Relaxed point defects in Te2Ca4Si (I-42d)

Each is one defect in a periodic cell, named by the atoms that it adds and removes. Nearby atoms may have rearranged, and its site needn't be the most stable one. Unless it was free, the lattice is the bulk crystal's, which may come from another functional.

One Te vacancy (Ca40Si10Te19), relaxed in r2SCAN:
69
Lattice="-9.2556 -9.2556 0 0 9.2556 9.5379 -13.8834 -4.6278 -14.3068" pbc="T T T"
Ca -20.31 -9.88 -12.312
Ca -14.499 -2.887 -11.524
Te -11.562 -3.609 -10.752
Te -16.2 -5.641 -10.696
Ca -19.107 -6.403 -9.952
Si -18.508 -9.289 -9.612
Ca -21.388 -9.862 -9.152
Ca -15.633 -8.648 -9.206
Te -12.865 -6.943 -8.349
Te -14.887 -2.32 -8.34
Ca -12.127 -4.028 -7.554
Ca -15.635 -5.237 -7.49
Si -18.514 -4.597 -7.089
Ca -8.633 -1.759 -6.804
Ca -19.104 -7.482 -6.739
Ca -17.892 -1.75 -6.708
Te -16.196 -8.237 -5.996
Te -11.531 -0.998 -5.972
Te -16.206 0.972 -5.939
Ca -13.293 -7.497 -5.157
Ca -14.43 -1.742 -5.167
Ca -5.231 -1.741 -5.16
Ca -13.288 1.75 -5.159
Si -13.892 -4.615 -4.754
Ca -20.312 -4.013 -4.386
Ca -11 -4.019 -4.386
Ca -16.818 -4.983 -4.324
Te -10.272 -6.934 -3.577
Te -8.236 -2.299 -3.585
Te -10.276 2.337 -3.574
Ca -10.99 -0.586 -2.768
Ca -16.819 0.352 -2.835
Ca -7.495 0.65 -2.812
Si -13.893 -0.013 -2.407
Si -4.635 -0.003 -2.386
Ca -13.286 -6.383 -1.99
Ca -14.437 -2.885 -1.993
Ca -5.23 -2.884 -2.008
Ca -13.298 2.871 -1.999
Te -6.935 -5.65 -1.178
Te -16.205 -5.598 -1.221
Te -11.547 -3.619 -1.183
Ca -17.893 -2.882 -0.451
Ca -9.866 -6.376 -0.38
Ca -8.642 -2.869 -0.395
Ca -9.858 2.882 -0.386
Si -9.253 0.007 -0.006
Si -0.025 -0.006 -0.005
Ca -2.88 -0.652 0.427
Ca -12.127 -0.606 0.397
Ca -6.373 0.578 0.375
Te -14.891 -2.311 1.189
Te -5.646 -2.342 1.189
Te -3.626 2.295 1.196
Ca -12.149 -4.037 2.007
Ca -6.381 4.021 1.986
Si -9.274 -4.634 2.395
Si -9.253 4.621 2.374
Ca -8.659 -1.757 2.773
Ca -9.852 1.745 2.772
Te -11.566 -1.01 3.587
Te -6.933 0.999 3.58
Ca -4.027 1.757 4.412
Si -4.627 4.633 4.775
Ca -7.503 4.034 5.156
Ca -1.75 5.225 5.165
Te -8.231 -2.316 5.965
Ca -11.011 -0.588 6.779
Ca -7.508 0.609 6.76
